Relaxed structures: Fm-3m NaCl(100) on F-43m BP(100)

5 cells of NaCl(100) on 8 of BP(100), with [031] along [001]; the film is strained by +3.1% and +3.1% in the plane and −1.1% along its normal. The learned potential PET-MAD placed the film on the substrate, for up to three pairs of terminations. DFT then relaxed up to 6 Å on each side of the interface, with the rest of the substrate held and the rest of the film rigid, and the same atoms of each slab alone.

The interface (80 B, 35 Cl, 35 Na and 80 P atoms), relaxed in r2SCAN+rVV10:
230
Lattice="6.4021 6.4021 0 -6.4021 6.4021 0 0 0 56" pbc="T T F"
P 0.001 4.794 6.772
P -3.2 7.995 6.772
P 3.202 7.995 6.772
P 0.001 11.196 6.772
B -1.128 4.801 8.242
B 1.129 4.803 8.245
B -4.329 8.002 8.242
B -2.072 8.004 8.245
B 2.073 8.002 8.242
B 4.33 8.004 8.245
B -1.128 11.203 8.242
B 1.129 11.205 8.245
P -1.6 3.201 9.221
P 1.602 3.201 9.22
P -4.801 6.402 9.221
P -1.599 6.402 9.22
P 1.602 6.402 9.221
P 4.803 6.402 9.22
P -1.599 9.603 9.221
P 1.602 9.603 9.22
B 0.001 0.044 10.375
B -3.2 3.245 10.375
B 0.001 3.156 10.377
B 3.202 3.245 10.375
B -3.2 6.357 10.377
B 0.001 6.446 10.375
B 3.202 6.357 10.377
B 0.001 9.558 10.377
P 0 1.599 11.527
P -3.201 4.801 11.527
P 0.001 4.801 11.488
P 3.201 4.801 11.527
P -3.2 8.002 11.488
P 0 8.002 11.527
P 3.202 8.002 11.488
P 0.001 11.203 11.488
B -1.601 1.601 12.639
B 1.6 1.601 12.639
B -4.802 4.802 12.639
B -1.6 4.802 12.639
B 1.601 4.802 12.639
B 4.802 4.802 12.639
B -1.601 8.003 12.639
B 1.601 8.003 12.639
P -1.601 3.201 13.77
P 1.6 3.201 13.77
P -4.802 6.402 13.77
P -1.601 6.402 13.77
P 1.6 6.402 13.77
P 4.802 6.402 13.77
P -1.601 9.603 13.77
P 1.601 9.603 13.77
B 0 0 14.902
B -3.201 3.201 14.902
B 0 3.201 14.902
B 3.201 3.201 14.902
B -3.201 6.402 14.902
B 0 6.402 14.902
B 3.201 6.402 14.902
B 0 9.603 14.902
P 0 1.601 16.034
P -3.201 4.802 16.034
P 0 4.802 16.034
P 3.201 4.802 16.034
P -3.201 8.003 16.034
P 0 8.003 16.034
P 3.201 8.003 16.034
P 0 11.204 16.034
B -1.601 1.601 17.166
B 1.601 1.601 17.166
B -4.802 4.802 17.166
B -1.6 4.802 17.166
B 1.601 4.802 17.166
B 4.802 4.802 17.166
B -1.601 8.003 17.166
B 1.601 8.003 17.166
P -1.601 3.201 18.297
P 1.6 3.201 18.297
P -4.802 6.402 18.297
P -1.601 6.402 18.297
P 1.6 6.402 18.297
P 4.802 6.402 18.297
P -1.601 9.603 18.297
P 1.601 9.603 18.297
B 0 0 19.429
B -3.201 3.201 19.429
B 0 3.201 19.429
B 3.201 3.201 19.429
B -3.201 6.402 19.429
B 0 6.402 19.429
B 3.201 6.402 19.429
B 0 9.603 19.429
P 0 1.601 20.561
P -3.201 4.802 20.561
P 0 4.802 20.561
P 3.201 4.802 20.561
P -3.201 8.003 20.561
P 0 8.003 20.561
P 3.201 8.003 20.561
P 0 11.204 20.561
B -1.601 1.601 21.693
B 1.6 1.601 21.693
B -4.802 4.802 21.693
B -1.6 4.802 21.693
B 1.601 4.802 21.693
B 4.802 4.802 21.693
B -1.601 8.003 21.693
B 1.601 8.003 21.693
P -1.601 3.201 22.824
P 1.6 3.201 22.824
P -4.802 6.402 22.824
P -1.601 6.402 22.824
P 1.6 6.402 22.824
P 4.802 6.402 22.824
P -1.601 9.603 22.824
P 1.601 9.603 22.824
B 0.003 0.012 23.94
B -3.199 3.212 23.942
B 3.198 6.39 23.94
B -0.003 9.592 23.942
B 0 3.194 23.975
B 3.2 3.208 23.974
B -3.196 6.397 23.973
B -0.005 6.408 23.974
P 3.2 8 25.023
P 0 11.206 25.023
P 0.003 1.587 25.117
P -3.198 4.792 25.116
P -0.004 4.802 25.11
P 3.197 4.816 25.116
P -3.198 8.003 25.111
P -0.004 8.013 25.117
B 1.66 8.02 26.183
B 4.737 7.974 26.186
B -1.537 11.233 26.184
B 1.54 11.186 26.182
B -1.584 4.774 26.274
B 1.572 4.824 26.262
B -4.774 7.981 26.264
B -1.62 8.03 26.276
P 1.6 9.604 27.335
P -1.616 3.101 27.386
P 1.601 3.203 27.422
P -4.821 6.324 27.386
P -1.602 6.402 27.438
P 4.8 6.402 27.362
P 1.617 6.479 27.387
P -1.585 9.705 27.387
B -0.012 0.444 28.387
B -0.018 2.715 28.395
B -3.216 3.593 28.373
B 3.22 3.695 28.395
B -3.226 5.938 28.403
B 3.21 5.957 28.388
B 0.021 6.863 28.404
B 0.016 9.213 28.372
P -2.739 4.752 29.737
P -0.468 8.05 29.734
P 0.528 1.591 29.751
P 2.678 4.816 29.757
Cl -0.956 2.009 32.547
Cl 4.176 4.632 32.529
Na 1.602 3.319 32.609
Na 2.847 7.197 32.64
Cl 1.614 9.731 32.577
Na 0.382 12.262 32.642
Na -2.162 4.637 32.693
Cl 0.347 5.902 32.662
Cl -3.517 7.153 32.667
Na -1.012 8.423 32.687
Na -0.94 2.037 35.367
Cl 1.61 3.327 35.372
Cl -2.223 4.588 35.403
Na 4.159 4.613 35.364
Na 0.337 5.894 35.387
Na -3.517 7.162 35.387
Cl 2.906 7.173 35.381
Cl -0.956 8.468 35.4
Na 1.611 9.729 35.358
Cl 0.313 12.281 35.382
Cl -0.95 2.046 38.139
Na 1.61 3.326 38.139
Na -2.231 4.607 38.139
Cl 4.171 4.607 38.139
Cl 0.33 5.887 38.139
Cl -3.511 7.168 38.139
Na 2.891 7.168 38.139
Na -0.95 8.448 38.139
Cl 1.61 9.728 38.139
Na 0.33 12.289 38.139
Na -0.95 2.046 40.885
Cl 1.61 3.326 40.885
Cl -2.231 4.607 40.885
Na 4.171 4.607 40.885
Na 0.33 5.887 40.885
Na -3.511 7.168 40.885
Cl 2.891 7.168 40.885
Cl -0.95 8.448 40.885
Na 1.61 9.728 40.885
Cl 0.33 12.289 40.885
Cl -0.95 2.046 43.631
Na 1.61 3.326 43.631
Na -2.231 4.607 43.631
Cl 4.171 4.607 43.631
Cl 0.33 5.887 43.631
Cl -3.511 7.168 43.631
Na 2.891 7.168 43.631
Na -0.95 8.448 43.631
Cl 1.61 9.728 43.631
Na 0.33 12.289 43.631
Na -0.939 2.054 46.399
Cl 1.61 3.326 46.367
Cl -2.232 4.607 46.367
Na 4.183 4.614 46.399
Na 0.342 5.895 46.399
Na -3.5 7.175 46.399
Cl 2.89 7.168 46.367
Cl -0.951 8.448 46.367
Na 1.622 9.736 46.399
Cl 0.329 12.289 46.367
Na 1.613 3.328 49.076
Na -2.229 4.609 49.076
Na 2.893 7.169 49.076
Na -0.948 8.45 49.076
Na 0.332 12.291 49.076
Cl -0.949 2.046 49.176
Cl 4.172 4.606 49.176
Cl 0.331 5.887 49.176
Cl -3.51 7.167 49.176
Cl 1.612 9.728 49.176

The strained slab of Fm-3m NaCl(100) alone (35 Cl and 35 Na atoms), relaxed in r2SCAN+rVV10:
70
Lattice="6.4021 6.4021 0 -6.4021 6.4021 0 0 0 30.24" pbc="T T F"
Cl -0.944 2.055 6.827
Cl 4.177 4.614 6.836
Cl 0.334 5.892 6.828
Cl -3.509 7.172 6.833
Cl 1.615 9.732 6.831
Na 1.611 3.333 6.93
Na -2.231 4.612 6.928
Na 2.897 7.171 6.931
Na -0.944 8.454 6.932
Na 0.335 12.295 6.933
Na -0.941 2.043 9.596
Cl 1.618 3.334 9.637
Cl -2.225 4.611 9.637
Na 4.172 4.61 9.607
Na 0.336 5.893 9.595
Na -3.499 7.176 9.604
Cl 2.894 7.174 9.636
Cl -0.945 8.458 9.638
Na 1.62 9.738 9.602
Cl 0.33 12.302 9.639
Cl -0.946 2.06 12.377
Na 1.615 3.341 12.377
Na -2.226 4.621 12.377
Cl 4.176 4.621 12.377
Cl 0.334 5.902 12.377
Cl -3.507 7.182 12.377
Na 2.895 7.182 12.377
Na -0.946 8.463 12.377
Cl 1.615 9.743 12.377
Na 0.334 12.304 12.377
Na -0.946 2.06 15.122
Cl 1.615 3.341 15.122
Cl -2.226 4.621 15.122
Na 4.176 4.621 15.122
Na 0.334 5.902 15.122
Na -3.507 7.182 15.122
Cl 2.895 7.182 15.122
Cl -0.946 8.463 15.122
Na 1.615 9.743 15.122
Cl 0.334 12.304 15.122
Cl -0.946 2.06 17.868
Na 1.615 3.341 17.868
Na -2.226 4.621 17.868
Cl 4.176 4.621 17.868
Cl 0.334 5.902 17.868
Cl -3.507 7.182 17.868
Na 2.895 7.182 17.868
Na -0.946 8.463 17.868
Cl 1.615 9.743 17.868
Na 0.334 12.304 17.868
Na -0.934 2.068 20.636
Cl 1.614 3.341 20.605
Cl -2.227 4.621 20.605
Na 4.188 4.629 20.636
Na 0.346 5.909 20.636
Na -3.495 7.19 20.636
Cl 2.894 7.182 20.605
Cl -0.947 8.463 20.605
Na 1.627 9.751 20.636
Cl 0.333 12.304 20.605
Na 1.617 3.343 23.313
Na -2.224 4.623 23.313
Na 2.897 7.184 23.313
Na -0.944 8.464 23.313
Na 0.337 12.306 23.313
Cl -0.945 2.06 23.413
Cl 4.177 4.621 23.413
Cl 0.336 5.901 23.413
Cl -3.506 7.182 23.413
Cl 1.616 9.742 23.413

The interface (80 B, 35 Cl, 35 Na and 80 P atoms), relaxed in r2SCAN+rVV10:
230
Lattice="6.4021 6.4021 0 -6.4021 6.4021 0 0 0 53.76" pbc="T T F"
B 3.195 3.197 6.644
B -0.006 6.398 6.644
B 6.396 6.398 6.644
B 3.195 9.599 6.644
P -0.001 1.741 6.919
P 0.002 4.653 6.921
P -3.202 4.942 6.919
P 3.2 4.942 6.919
P -3.199 7.854 6.921
P 3.203 7.854 6.921
P -0.001 8.143 6.919
P 0.002 11.055 6.921
B -1.598 1.602 8.117
B 1.6 1.599 8.115
B -4.799 4.803 8.117
B -1.601 4.8 8.115
B 1.603 4.803 8.117
B 4.801 4.8 8.115
B -1.598 8.004 8.117
B 1.6 8.001 8.115
P -1.596 3.201 9.26
P 1.599 3.201 9.259
P -4.797 6.402 9.26
P -1.602 6.402 9.259
P 1.605 6.402 9.26
P 4.8 6.402 9.259
P -1.596 9.603 9.26
P 1.599 9.603 9.259
B 0 0 10.384
B -3.201 3.201 10.384
B 0.001 3.202 10.385
B 3.201 3.201 10.384
B -3.2 6.403 10.385
B 0 6.402 10.384
B 3.202 6.403 10.385
B 0.001 9.604 10.385
P 0 1.601 11.516
P -3.201 4.802 11.516
P 0 4.802 11.516
P 3.201 4.802 11.516
P -3.201 8.003 11.516
P 0 8.003 11.516
P 3.201 8.003 11.516
P 0 11.204 11.516
B -1.601 1.601 12.647
B 1.6 1.601 12.647
B -4.802 4.802 12.647
B -1.6 4.802 12.647
B 1.601 4.802 12.647
B 4.802 4.802 12.647
B -1.601 8.003 12.647
B 1.601 8.003 12.647
P -1.601 3.201 13.779
P 1.6 3.201 13.779
P -4.802 6.402 13.779
P -1.601 6.402 13.779
P 1.6 6.402 13.779
P 4.802 6.402 13.779
P -1.601 9.603 13.779
P 1.601 9.603 13.779
B 0 0 14.911
B -3.201 3.201 14.911
B 0 3.201 14.911
B 3.201 3.201 14.911
B -3.201 6.402 14.911
B 0 6.402 14.911
B 3.201 6.402 14.911
B 0 9.603 14.911
P 0 1.601 16.043
P -3.201 4.802 16.043
P 0 4.802 16.043
P 3.201 4.802 16.043
P -3.201 8.003 16.043
P 0 8.003 16.043
P 3.201 8.003 16.043
P 0 11.204 16.043
B -1.601 1.601 17.174
B 1.601 1.601 17.174
B -4.802 4.802 17.174
B -1.6 4.802 17.174
B 1.601 4.802 17.174
B 4.802 4.802 17.174
B -1.601 8.003 17.174
B 1.601 8.003 17.174
P -1.601 3.201 18.306
P 1.6 3.201 18.306
P -4.802 6.402 18.306
P -1.601 6.402 18.306
P 1.6 6.402 18.306
P 4.802 6.402 18.306
P -1.601 9.603 18.306
P 1.601 9.603 18.306
B 0 0 19.438
B -3.201 3.201 19.438
B 0 3.201 19.438
B 3.201 3.201 19.438
B -3.201 6.402 19.438
B 0 6.402 19.438
B 3.201 6.402 19.438
B 0 9.603 19.438
P 0 1.601 20.57
P -3.201 4.802 20.57
P 0 4.802 20.57
P 3.201 4.802 20.57
P -3.201 8.003 20.57
P 0 8.003 20.57
P 3.201 8.003 20.57
P 0 11.204 20.57
B -1.601 1.601 21.701
B 1.6 1.601 21.701
B -4.802 4.802 21.701
B -1.6 4.802 21.701
B 1.601 4.802 21.701
B 4.802 4.802 21.701
B -1.601 8.003 21.701
B 1.601 8.003 21.701
P -1.601 3.201 22.834
P 1.6 3.202 22.84
P -4.802 6.401 22.84
P -1.6 6.402 22.834
P 1.607 6.399 22.831
P 4.806 6.397 22.839
P -1.605 9.608 22.839
P 1.594 9.607 22.831
B 0.002 3.194 23.972
B 3.196 3.212 23.979
B -3.203 6.41 23.973
B 0.007 6.407 23.951
B 3.208 6.397 23.97
B -0.008 9.61 23.969
B 3.194 9.6 23.951
B 0.004 12.793 23.978
P -0.01 1.584 25.11
P -3.21 4.79 25.084
P 0.009 4.814 25.082
P 3.208 4.81 25.139
P -3.191 8.019 25.11
P 0.009 8.005 25.081
P 3.19 8.002 25.081
P -0.008 11.197 25.14
B 1.6 1.601 26.245
B -1.6 4.802 26.171
B 1.593 4.824 26.247
B -1.567 8.033 26.216
B 1.599 8.003 26.198
B 4.768 7.972 26.215
B 1.607 11.184 26.25
B 4.801 4.803 26.307
P -1.726 3.215 27.387
P -1.476 6.388 27.389
P 1.457 6.465 27.424
P 1.742 9.54 27.425
B 0.026 3.217 27.521
P 1.784 3.22 27.482
P -4.986 6.388 27.483
B -3.228 6.387 27.521
P 4.829 6.456 27.477
P -1.63 9.552 27.477
B 3.125 6.218 28.177
B 0.074 9.795 28.175
Cl 0.137 10.568 29.942
Cl 3.058 5.462 29.952
Na 5.561 7.008 30.256
Na 1.597 8.021 30.313
Na -2.379 9.04 30.255
Na 0.137 4.136 30.389
Na -3.358 5.516 30.397
Cl 1.59 1.62 30.698
Cl -2.366 2.897 30.732
Cl -0.851 6.756 30.731
Cl 5.41 6.665 33.191
Cl 1.591 8.027 33.247
Cl -2.23 9.388 33.191
Na 1.59 1.626 33.318
Na -2.24 2.901 33.334
Cl 0.363 4.202 33.267
Cl -3.585 5.45 33.269
Na 2.869 5.485 33.308
Na -0.981 6.753 33.333
Na 0.312 10.568 33.308
Cl 1.591 1.625 36.034
Cl -2.251 2.905 36.034
Na 0.31 4.186 36.034
Na -3.531 5.466 36.034
Cl 2.871 5.466 36.034
Cl -0.97 6.747 36.034
Na 5.432 6.747 36.034
Na 1.591 8.027 36.034
Na -2.251 9.307 36.034
Cl 0.31 10.588 36.034
Na 1.591 1.625 38.779
Na -2.251 2.905 38.779
Cl 0.31 4.186 38.779
Cl -3.531 5.466 38.779
Na 2.871 5.466 38.779
Na -0.97 6.747 38.779
Cl 5.432 6.747 38.779
Cl 1.591 8.027 38.779
Cl -2.251 9.307 38.779
Na 0.31 10.588 38.779
Cl 1.591 1.625 41.525
Cl -2.251 2.905 41.525
Na 0.31 4.186 41.525
Na -3.531 5.466 41.525
Cl 2.871 5.466 41.525
Cl -0.97 6.747 41.525
Na 5.432 6.747 41.525
Na 1.591 8.027 41.525
Na -2.251 9.307 41.525
Cl 0.31 10.588 41.525
Na 1.602 1.633 44.293
Na -2.239 2.913 44.293
Cl 0.309 4.186 44.261
Cl -3.532 5.466 44.261
Na 2.883 5.474 44.293
Cl 5.431 6.747 44.261
Na -0.959 6.754 44.293
Cl 1.59 8.027 44.261
Cl -2.252 9.308 44.261
Na 0.322 10.595 44.293
Na 0.312 4.188 46.97
Na -3.529 5.468 46.97
Na 5.434 6.748 46.97
Na 1.593 8.029 46.97
Na -2.249 9.309 46.97
Cl 1.592 1.625 47.07
Cl -2.25 2.905 47.07
Cl 2.872 5.466 47.07
Cl -0.969 6.746 47.07
Cl 0.311 10.588 47.07
